Relaxed structures from a DFT study of a stack of amorphous HfO2 between Ti3AlC(001) electrodes

They can include metastable forms and reference structures, such as a clean host or a free molecule. Learned potentials proposed many of the starting structures, and made any amorphous part.

A periodic cell (Al24C16Hf63O126Ti56), relaxed in r2SCAN:
285
Lattice="11.7866 0 0 0 11.7866 0 0.6227 -0.4848 26.7096" pbc="T T T"
Al 10.203 2.456 0.036
Ti 1.813 8.121 0.007
Al 7.43 11.078 0.015
Al 4.385 2.137 0.074
Al 1.638 10.845 0.069
Al 7.403 5.138 0.238
Al 4.542 7.986 0.175
Ti 0.062 6.657 1.816
Ti 8.941 9.594 1.77
Ti 8.935 0.807 1.929
Ti 0.051 3.697 1.938
Ti 2.977 3.671 1.863
Ti 8.978 6.708 1.943
Ti 5.941 0.707 1.952
C 1.532 2.191 1.997
C 4.483 5.124 2.037
C 10.367 5.184 1.959
Ti 2.971 6.545 2.027
C 7.463 8.106 1.967
Ti 0.093 9.586 1.99
Ti 5.991 9.57 2.002
C 4.475 11.005 1.996
C 10.383 11.061 1.993
Ti 2.99 0.678 2.069
C 7.408 2.212 2.058
Ti 8.877 3.718 2.128
C 1.547 8.079 2.08
Ti 0.084 0.71 2.216
Ti 5.916 3.631 2.151
Ti 5.985 6.607 2.203
Ti 3.064 9.495 2.21
Ti 7.406 2.063 4.131
Al 4.476 2.166 4.111
Al 10.359 2.232 4.097
Ti 1.595 2.33 4.074
Ti 4.336 5.039 4.118
Al 1.519 5.122 4.1
Al 7.469 5.13 4.098
Ti 10.523 5.234 4.063
Ti 1.444 7.928 4.127
Al 4.503 8.064 4.104
Al 10.396 8.118 4.052
Ti 7.54 8.256 4.051
Al 1.533 11.018 4.114
Ti 10.236 11 4.085
Ti 4.623 11.079 4.107
Al 7.438 11.056 4.091
Ti 5.972 6.603 5.972
Ti 8.931 6.654 6.048
Ti 3.049 9.524 6.039
Ti 3.009 0.715 6.128
Ti 11.789 0.791 6.061
C 1.533 2.197 6.11
Ti 5.956 3.645 6.145
Ti 8.954 3.636 6.139
C 10.387 5.169 6.133
C 7.422 8.096 6.118
Ti 11.827 9.561 6.118
C 7.419 2.195 6.208
C 4.497 5.122 6.211
Ti 2.991 6.553 6.207
C 1.549 8.093 6.199
Ti 5.986 9.593 6.248
C 4.473 11.016 6.208
C 10.368 11.068 6.161
Ti 5.934 0.72 6.325
Ti 3.077 3.59 6.339
Ti 11.884 3.712 6.304
Ti 8.858 9.618 6.296
Ti 8.867 0.718 6.356
Ti 11.879 6.616 6.385
Al 7.452 5.205 7.944
Al 1.488 11.077 7.949
Al 4.57 7.93 7.989
Al 10.308 8.1 8.049
Al 1.688 5.111 8.102
Al 4.428 2.019 8.213
Ti 1.519 2.075 8.163
Al 10.386 2.241 8.213
Ti 10.173 5.218 8.2
Ti 7.434 7.912 8.201
Ti 1.78 8.462 8.217
Al 7.331 11.099 8.239
Ti 7.403 2.426 8.286
Ti 4.845 5.045 8.308
Ti 4.214 10.929 8.326
Ti 10.409 10.937 8.273
O 4.086 1.113 9.92
O 1.635 5.296 9.924
Hf 11.929 6.909 9.944
O 6.711 11.196 9.953
O 1.28 2.26 10.089
O 10.544 2.626 10.059
O 10.66 5.311 10.102
Hf 3.385 6.566 10.221
O 7.411 8.089 10.242
O 4.186 10.076 10.155
O 10.211 10.788 10.241
O 7.319 2.408 10.283
O 4.732 4.958 10.613
O 1.866 8.056 10.603
Hf 6.552 6.147 10.783
Hf 9.336 8.965 10.771
O 1.353 -0.196 10.935
Hf 11.254 0.695 10.861
Hf 0.269 3.952 10.867
Hf 5.946 1.024 11.006
Hf 5.947 9.529 11.052
O 4.994 7.539 11.162
Hf 2.48 9.962 11.193
Hf 2.685 1.585 11.447
O 8.281 5.235 11.415
O 10.925 7.919 11.415
Hf 8.704 3.151 11.652
O 9.534 1.329 11.826
O 0.396 5.861 11.996
O 8.088 10.093 12.013
O 4.537 2.42 12.088
O 2.155 3.593 12.135
O 5.395 11.174 12.168
O 10.572 3.956 12.389
Hf 10.055 6.056 12.438
O 8.729 7.643 12.509
O 0.789 1.613 12.577
O 3.082 6.317 12.587
O 2.969 -0.057 12.739
O 7.137 1.065 12.662
Hf 4.122 4.307 12.675
O 10.986 11.399 12.687
O 3.664 9.196 12.759
O 1.114 9.535 12.839
O 6.179 8.692 12.917
Hf 8.959 -0.149 13.027
O 5.752 5.656 12.983
Hf 1.118 7.506 12.977
O 7.582 3.482 13.268
Hf 4.615 7.52 13.46
Hf 1.015 11.474 13.546
Hf 7.879 8.728 13.932
O 11.183 7.055 13.994
Hf 4.58 10.822 13.98
Hf 1.046 3.092 14.053
O 9.543 9.952 14.248
O 9.134 5.545 14.341
Hf 6.777 1.883 14.487
O 2.971 4.001 14.493
O 8.702 1.034 14.623
Hf 7.045 5.022 14.586
O 6.821 10.602 14.565
O 5.43 3.524 14.686
O 4.841 0.972 14.754
O 11.244 2.301 14.788
O 2.039 7.59 14.773
O 6.891 7.204 14.933
O 2.056 1.563 15.008
O 4.648 8.959 15.153
O 2.725 10.731 15.208
O 0.711 4.934 15.266
O 4.325 6.501 15.327
O 11.992 11.123 15.362
Hf 10.664 5.902 15.656
Hf 3.818 2.534 15.77
O 7.952 3.232 15.757
Hf 2.56 5.681 15.883
Hf 10.584 9.806 15.94
Hf 9.816 1.982 16.029
Hf 2.82 8.891 16.118
O 8.592 8.978 16.336
Hf 7.553 10.835 16.424
O 9.559 -0.276 16.544
O 6.791 0.921 16.468
O 10.245 4.007 16.597
O 6.619 5.261 16.636
O 11.121 7.842 16.631
Hf 5.786 7.509 16.677
Hf 1.669 0.081 16.815
O 3.478 4.322 16.992
O 9.184 6.277 17.034
O 6.16 9.656 17.241
O 2.007 7.092 17.349
O 1.368 9.82 17.291
O 11.519 1.057 17.367
O 2.253 2.062 17.429
Hf 8.403 4.438 17.402
O 4.925 2.381 17.591
O 3.657 -0.186 17.676
O 3.957 8.695 17.847
O 8.962 1.928 18.006
O 4.738 6.377 17.966
Hf 9.105 8.001 18.123
O 10.44 9.766 18.134
O 7.125 7.4 18.28
Hf 6.898 1.501 18.363
Hf 5.024 4.41 18.405
Hf 0.469 8.35 18.4
O 7.866 11.427 18.498
Hf 9.905 0.028 18.592
Hf 0.563 2.437 18.713
O 6.993 3.537 18.697
Hf 4.936 10.333 18.718
O 1.642 0.305 19.137
Hf 3.522 1.468 19.051
O 11.805 4.301 19.091
O 8.944 4.969 19.304
Hf 3.326 7.12 19.274
O 10.716 7.249 19.378
O 5.438 0.502 19.492
O 10.869 1.566 19.821
O 3.526 5.189 19.791
O 1.471 7.438 19.896
O 2.045 2.747 20.002
O 8.501 8.567 19.995
O 4.797 2.987 20.096
O 6.083 5.355 20.123
O 0.469 9.697 20.061
Hf 10.668 5.337 20.238
O 6.202 9.586 20.187
Hf 6.739 7.389 20.297
O 3.573 9.982 20.275
O 9.372 -0.364 20.647
O 7.652 1.927 20.74
Hf 7.65 4.094 20.672
O 4.689 7.623 20.692
Hf 1.85 10.987 20.935
O 3.451 0.882 21.119
Hf 9.625 1.54 21.336
O 9.668 3.688 21.434
O 8.073 6.125 21.425
Hf 8.028 10.018 21.359
Hf 11.626 8.346 21.494
Hf 5.364 1.527 21.581
Hf 4.523 4.794 21.551
O 0.831 0.749 21.809
O 11.31 6.23 21.91
Hf 4.825 9.465 21.929
Hf 1.913 2.452 21.981
O 6.177 11.317 22.071
O 6.268 3.499 22.21
O 6.869 8.404 22.265
O 9.825 8.882 22.265
O 3.731 3.145 22.499
O 0.574 3.841 22.602
O 3.051 5.648 22.632
O 1.367 7.712 22.567
O 0.648 10.108 22.603
O 5.667 6.046 22.834
O 3.197 10.564 22.762
O 10.509 1.666 23.094
Hf 7.518 6.612 23.299
O 8.358 10.698 23.282
Hf 1.116 5.824 23.41
O 4.022 8.267 23.36
Hf 10.405 3.813 23.564
O 5.135 1.349 23.656
O 8.405 4.634 23.66
Hf 12.082 0.222 23.77
O 2.176 1.522 23.882
Hf 2.068 9.019 23.928
Hf 6.885 -0.083 24.181
Hf 6.835 3.512 24.28
Hf 4.16 6.446 24.294
Hf 9.682 9.269 24.285
Hf 3.654 -0.027 24.583
O 7.719 1.759 24.597
O 4.981 4.448 24.646
O 11.284 5.312 24.584
O 5.299 10.538 24.58
Hf 3.546 2.992 24.721
O 8.442 7.687 24.684
O 11.385 8.261 24.744
O 10.693 10.933 24.683
O 2.197 7.085 24.808
O 2.216 4.519 24.858
O 1.731 10.898 24.909
O 10.329 3.087 25.37
O 11.959 1.039 25.67
Ti 10.917 4.689 26.543
Al 11.226 7.778 26.521
Ti 7.898 7.486 26.589
Ti 5.136 10.272 26.61
Ti 1.824 1.5 26.678
Ti 7.963 1.815 26.688
Al 2.091 4.596 26.702
Ti 5.389 4.709 26.675
Ti 11.134 11 26.652

A periodic cell (Al24C16Hf63O126Ti56, net moment 0.8 μB), relaxed in r2SCAN:
285
Lattice="11.7866 0 0 0 11.7866 0 0.6227 -0.4848 26.7096" pbc="T T T"
Al 10.189 2.451 0.031
Ti 1.809 8.123 0.006
Al 7.43 11.077 0.017
Al 4.384 2.128 0.077
Al 1.632 10.858 0.073
Al 7.404 5.136 0.237
Al 4.542 7.985 0.172
Ti 0.061 6.659 1.816
Ti 8.941 9.592 1.775
Ti 8.929 0.803 1.933
Ti 0.054 3.7 1.93
Ti 2.978 3.671 1.869
Ti 8.975 6.704 1.944
Ti 5.94 0.707 1.958
C 1.534 2.188 1.992
C 4.482 5.124 2.038
C 10.369 5.184 1.959
Ti 2.971 6.547 2.028
C 7.463 8.105 1.968
Ti 0.093 9.589 1.988
Ti 5.991 9.569 2.004
C 4.475 11.005 1.995
C 10.382 11.061 1.997
Ti 2.986 0.674 2.064
C 7.407 2.212 2.062
Ti 8.879 3.716 2.125
C 1.545 8.082 2.08
Ti 0.073 0.724 2.212
Ti 5.915 3.631 2.151
Ti 5.984 6.606 2.203
Ti 3.064 9.494 2.204
Ti 7.406 2.065 4.133
Al 4.473 2.165 4.111
Al 10.357 2.234 4.098
Ti 1.586 2.332 4.072
Ti 4.336 5.042 4.12
Al 1.519 5.124 4.099
Al 7.469 5.13 4.098
Ti 10.521 5.233 4.064
Ti 1.444 7.931 4.127
Al 4.502 8.064 4.104
Al 10.395 8.119 4.052
Ti 7.538 8.254 4.052
Al 1.531 11.019 4.111
Ti 10.234 11.002 4.087
Ti 4.619 11.076 4.106
Al 7.437 11.056 4.092
Ti 5.971 6.603 5.973
Ti 8.93 6.654 6.049
Ti 3.048 9.524 6.04
Ti 3.005 0.714 6.128
Ti 11.786 0.793 6.062
C 1.531 2.198 6.108
Ti 5.955 3.645 6.145
Ti 8.954 3.635 6.142
C 10.386 5.17 6.133
C 7.421 8.096 6.119
Ti 11.826 9.562 6.118
C 7.417 2.195 6.21
C 4.496 5.122 6.212
Ti 2.989 6.553 6.207
C 1.548 8.093 6.199
Ti 5.984 9.593 6.248
C 4.471 11.016 6.207
C 10.367 11.068 6.163
Ti 5.931 0.721 6.324
Ti 3.076 3.59 6.338
Ti 11.884 3.713 6.306
Ti 8.857 9.617 6.297
Ti 8.864 0.718 6.357
Ti 11.877 6.617 6.384
Al 7.451 5.205 7.945
Al 1.486 11.078 7.949
Al 4.569 7.931 7.989
Al 10.307 8.1 8.05
Al 1.687 5.112 8.102
Al 4.427 2.019 8.213
Ti 1.518 2.076 8.162
Al 10.384 2.241 8.214
Ti 10.172 5.219 8.201
Ti 7.433 7.913 8.202
Ti 1.778 8.462 8.218
Al 7.329 11.1 8.239
Ti 7.402 2.426 8.287
Ti 4.844 5.045 8.309
Ti 4.212 10.929 8.325
Ti 10.407 10.938 8.274
O 4.085 1.115 9.921
O 1.635 5.297 9.923
Hf 11.929 6.91 9.944
O 6.71 11.197 9.954
O 1.279 2.26 10.088
O 10.543 2.627 10.061
O 10.659 5.311 10.103
Hf 3.384 6.567 10.222
O 7.411 8.089 10.242
O 4.185 10.076 10.155
O 10.21 10.788 10.243
O 7.319 2.409 10.284
O 4.731 4.959 10.613
O 1.866 8.058 10.604
Hf 6.552 6.148 10.784
Hf 9.335 8.966 10.772
O 1.352 -0.195 10.935
Hf 11.253 0.696 10.862
Hf 0.269 3.953 10.868
Hf 5.945 1.025 11.007
Hf 5.947 9.53 11.052
O 4.993 7.54 11.161
Hf 2.48 9.963 11.194
Hf 2.684 1.586 11.447
O 8.282 5.236 11.415
O 10.925 7.92 11.415
Hf 8.706 3.152 11.651
O 9.532 1.33 11.826
O 0.396 5.862 11.996
O 8.088 10.093 12.014
O 4.536 2.421 12.089
O 2.155 3.594 12.135
O 5.394 11.174 12.168
O 10.573 3.956 12.39
Hf 10.055 6.057 12.438
O 8.729 7.644 12.51
O 0.789 1.615 12.577
O 3.082 6.318 12.587
O 2.968 -0.057 12.739
O 7.136 1.064 12.663
Hf 4.121 4.308 12.674
O 10.986 11.4 12.688
O 3.664 9.196 12.759
O 1.114 9.537 12.84
O 6.179 8.693 12.917
Hf 8.958 -0.149 13.027
O 5.752 5.656 12.982
Hf 1.118 7.507 12.977
O 7.583 3.482 13.268
Hf 4.615 7.521 13.46
Hf 1.015 11.475 13.547
Hf 7.879 8.729 13.932
O 11.184 7.056 13.995
Hf 4.58 10.822 13.981
Hf 1.046 3.093 14.053
O 9.543 9.952 14.248
O 9.134 5.546 14.342
Hf 6.777 1.883 14.488
O 2.971 4.001 14.493
O 8.702 1.034 14.624
Hf 7.045 5.022 14.585
O 6.822 10.602 14.565
O 5.431 3.524 14.687
O 4.842 0.972 14.755
O 11.245 2.3 14.789
O 2.04 7.59 14.772
O 6.891 7.203 14.933
O 2.056 1.564 15.008
O 4.649 8.96 15.153
O 2.726 10.731 15.208
O 0.712 4.934 15.265
O 4.326 6.501 15.327
O 11.993 11.123 15.363
Hf 10.665 5.902 15.656
Hf 3.819 2.534 15.77
O 7.953 3.232 15.757
Hf 2.56 5.681 15.882
Hf 10.585 9.805 15.94
Hf 9.816 1.982 16.029
Hf 2.821 8.891 16.118
O 8.593 8.978 16.336
Hf 7.554 10.835 16.424
O 9.559 -0.276 16.544
O 6.792 0.921 16.468
O 10.245 4.007 16.596
O 6.62 5.26 16.636
O 11.122 7.842 16.631
Hf 5.787 7.509 16.676
Hf 1.67 0.081 16.816
O 3.479 4.322 16.991
O 9.185 6.277 17.035
O 6.161 9.656 17.241
O 2.008 7.092 17.348
O 1.37 9.82 17.292
O 11.521 1.056 17.368
O 2.253 2.062 17.429
Hf 8.403 4.438 17.402
O 4.926 2.381 17.591
O 3.658 -0.186 17.676
O 3.958 8.694 17.847
O 8.963 1.928 18.006
O 4.74 6.377 17.965
Hf 9.106 8.001 18.123
O 10.441 9.766 18.134
O 7.126 7.4 18.28
Hf 6.9 1.501 18.364
Hf 5.025 4.41 18.404
Hf 0.471 8.349 18.399
O 7.867 11.426 18.498
Hf 9.907 0.027 18.592
Hf 0.564 2.436 18.713
O 6.994 3.537 18.697
Hf 4.937 10.333 18.718
O 1.644 0.305 19.138
Hf 3.523 1.467 19.052
O 11.806 4.301 19.089
O 8.944 4.969 19.304
Hf 3.327 7.12 19.274
O 10.716 7.25 19.38
O 5.439 0.502 19.493
O 10.871 1.564 19.823
O 3.527 5.189 19.789
O 1.472 7.436 19.894
O 2.045 2.747 20.003
O 8.502 8.567 19.995
O 4.798 2.987 20.097
O 6.084 5.354 20.122
O 0.47 9.696 20.06
Hf 10.669 5.336 20.236
O 6.202 9.585 20.188
Hf 6.74 7.388 20.296
O 3.575 9.98 20.274
O 9.374 -0.365 20.647
O 7.654 1.926 20.739
Hf 7.651 4.093 20.672
O 4.691 7.622 20.692
Hf 1.852 10.984 20.934
O 3.452 0.882 21.119
Hf 9.626 1.54 21.337
O 9.67 3.688 21.432
O 8.073 6.125 21.425
Hf 8.029 10.019 21.358
Hf 4.525 4.793 21.548
Hf 11.623 8.345 21.491
Hf 5.366 1.525 21.581
O 0.836 0.746 21.813
O 11.309 6.228 21.91
Hf 4.827 9.463 21.931
Hf 1.914 2.449 21.981
O 6.18 11.319 22.069
O 6.271 3.497 22.211
O 6.869 8.404 22.265
O 9.824 8.881 22.265
O 3.732 3.144 22.5
O 0.579 3.84 22.602
O 3.052 5.65 22.625
O 1.365 7.711 22.563
O 0.648 10.106 22.602
O 5.666 6.043 22.837
O 3.2 10.561 22.759
O 10.514 1.666 23.093
Hf 7.517 6.615 23.298
O 8.358 10.698 23.281
Hf 1.119 5.824 23.406
O 4.023 8.262 23.359
Hf 10.411 3.815 23.561
O 5.127 1.345 23.655
O 8.413 4.638 23.66
Hf 12.084 0.217 23.773
O 2.17 1.527 23.894
Hf 2.074 9.018 23.919
Hf 6.883 -0.086 24.18
Hf 6.846 3.517 24.281
Hf 4.155 6.438 24.294
Hf 9.679 9.268 24.285
Hf 3.655 -0.026 24.593
O 7.717 1.756 24.593
O 4.99 4.442 24.648
O 11.293 5.31 24.585
O 5.299 10.529 24.575
Hf 3.557 2.986 24.714
O 8.438 7.688 24.685
O 11.378 8.258 24.747
O 10.691 10.931 24.681
O 2.194 7.089 24.805
O 2.239 4.531 24.855
O 1.735 10.888 24.907
O 10.335 3.087 25.365
O 11.956 1.029 25.678
Ti 10.922 4.687 26.543
Al 11.221 7.776 26.522
Ti 7.897 7.485 26.591
Ti 5.147 10.277 26.608
Ti 1.827 1.521 26.661
Ti 7.946 1.81 26.69
Al 2.099 4.609 26.699
Ti 5.388 4.706 26.677
Ti 11.124 10.993 26.654
